Relaxed structures from a DFT study of F on O's site next to interstitial F in HfO2 (P21/c); on the O site with 3 Hf at a mean 2.08 Å

They can include metastable forms, forms that only their symmetry keeps from distorting, and reference structures, such as a clean host or a free molecule. Many lattices were held, and may come from another functional. Learned potentials proposed many of the starting structures, and made any amorphous part.

A supercell with the defect (2 F, 48 Hf and 95 O atoms, charge -1, net moment 1 μB), relaxed in HSE06:
145
Lattice="-4.2489 10.3633 -5.2169 4.2489 10.3633 5.2169 11.0918 -5.1816 -5.2374" pbc="T T T"
Hf 7.74 5.377 -8.814
F 8.29 7.452 -8.405
O 6.075 6.474 -7.941
O 6.635 3.834 -7.739
O 6.594 9.07 -7.723
O 8.466 0.829 -7.032
O 3.341 6.052 -7.023
O 8.478 11.223 -7.034
O 8.319 5.757 -6.776
Hf 5.079 10.147 -6.756
Hf 5.075 4.982 -6.743
Hf 7.357 7.537 -6.381
Hf 7.312 2.36 -6.313
Hf 2.176 7.573 -6.301
O 9.054 8.621 -6.056
O 9.051 -1.733 -6.03
O 9.078 3.316 -6.035
O 3.897 3.471 -6.026
O -1.235 8.696 -5.995
O 3.893 8.65 -6.027
O 5.738 1.244 -5.357
O 0.663 11.632 -5.37
O 5.761 11.624 -5.359
O 10.86 11.634 -5.353
O 10.984 -3.892 -5.324
O 10.868 1.231 -5.346
O 0.618 6.446 -5.339
O 5.732 6.443 -5.338
O 10.843 6.433 -5.31
O 6.215 3.914 -5.12
O 1.079 9.122 -5.106
O 6.221 9.105 -5.134
F -1.824 11.506 -4.817
O 3.017 12.05 -4.492
O 8.032 1.713 -4.417
O 2.932 6.899 -4.418
O 8.026 6.96 -4.405
O 8.052 12.089 -4.442
Hf 4.65 2.801 -4.155
Hf 4.654 8 -4.153
Hf 4.656 13.174 -4.167
Hf 9.763 13.176 -4.151
Hf 9.799 -2.374 -4.137
Hf 9.766 2.78 -4.138
Hf -0.459 8.007 -4.121
Hf 9.767 7.986 -4.149
Hf -0.368 13.137 -4.096
Hf 6.869 0.204 -3.711
Hf 12.029 0.199 -3.715
Hf 1.761 5.402 -3.708
Hf 6.879 5.416 -3.729
Hf 11.996 5.401 -3.702
Hf 6.876 10.579 -3.729
Hf 11.989 10.577 -3.717
Hf 1.72 10.658 -3.683
Hf 6.878 15.766 -3.702
O 8.61 4.329 -3.459
O 8.573 -0.893 -3.435
O 3.451 4.272 -3.394
O 3.471 9.509 -3.429
O 8.608 9.517 -3.446
O 3.472 14.676 -3.425
O 8.573 14.662 -3.417
O -1.682 9.432 -3.325
O 5.31 1.334 -2.753
O 10.435 1.338 -2.74
O 0.192 6.497 -2.73
O 5.295 6.51 -2.729
O 10.437 6.522 -2.722
O 0.003 11.624 -2.654
O 5.312 11.701 -2.749
O 10.429 11.697 -2.745
O 5.3 16.89 -2.738
O 5.764 -1.324 -2.502
O 0.675 3.832 -2.52
O 5.781 3.851 -2.512
O 10.908 3.855 -2.509
O 0.665 9.004 -2.489
O 5.788 9.026 -2.522
O 10.902 9.025 -2.509
O 0.686 14.247 -2.475
O 5.782 14.22 -2.515
O 2.546 0.956 -1.976
O 7.622 0.876 -1.854
O 2.491 6.028 -1.801
O 7.619 6.053 -1.836
O 12.758 6.066 -1.822
O 2.473 11.232 -1.813
O 7.621 11.239 -1.848
O 2.516 16.446 -1.823
Hf 9.342 4.976 -1.552
Hf 4.201 10.141 -1.568
Hf 9.33 10.145 -1.553
Hf 4.203 -0.197 -1.543
Hf 4.207 4.934 -1.514
Hf -0.891 4.964 -1.524
Hf -0.911 10.102 -1.456
Hf -0.887 15.34 -1.531
Hf 4.216 15.333 -1.544
Hf 1.33 2.387 -1.183
Hf 6.465 2.371 -1.109
Hf 11.561 2.379 -1.108
Hf 6.43 7.545 -1.109
Hf 1.325 7.552 -1.089
Hf 11.567 7.559 -1.089
Hf 1.298 12.735 -1.113
Hf 6.442 12.737 -1.12
Hf 1.331 17.935 -1.078
O 3.029 3.417 -0.754
O 8.176 3.475 -0.839
O 13.288 3.468 -0.829
O 3.04 8.64 -0.812
O 8.151 8.643 -0.831
O 3.03 13.83 -0.824
O 4.865 6.428 -0.12
O 9.996 6.439 -0.128
O 4.867 11.62 -0.148
O 0.281 3.916 0.098
O 5.372 3.922 0.103
O 10.481 3.934 0.091
O 0.246 9.1 0.134
O 5.346 9.094 0.084
O 10.463 9.094 0.095
O 0.244 14.293 0.119
O 5.346 14.293 0.093
O 0.233 19.498 0.142
O 7.198 12.059 0.724
O 2.056 6.938 0.812
O 7.184 6.89 0.768
O 12.323 6.889 0.778
O 2.071 12.076 0.78
O 2.078 17.258 0.797
Hf 3.768 13.17 1.043
Hf 3.785 7.996 1.079
Hf 8.891 7.984 1.062
Hf 6.002 5.403 1.519
Hf 6.009 10.583 1.47
O 2.725 4.426 1.76
O 2.63 9.505 1.817
O 7.708 9.467 1.789
O 2.617 14.669 1.802
O 4.461 6.555 2.5
O 4.433 11.701 2.47
O 4.933 9.057 2.728
Hf 3.379 10.157 3.706
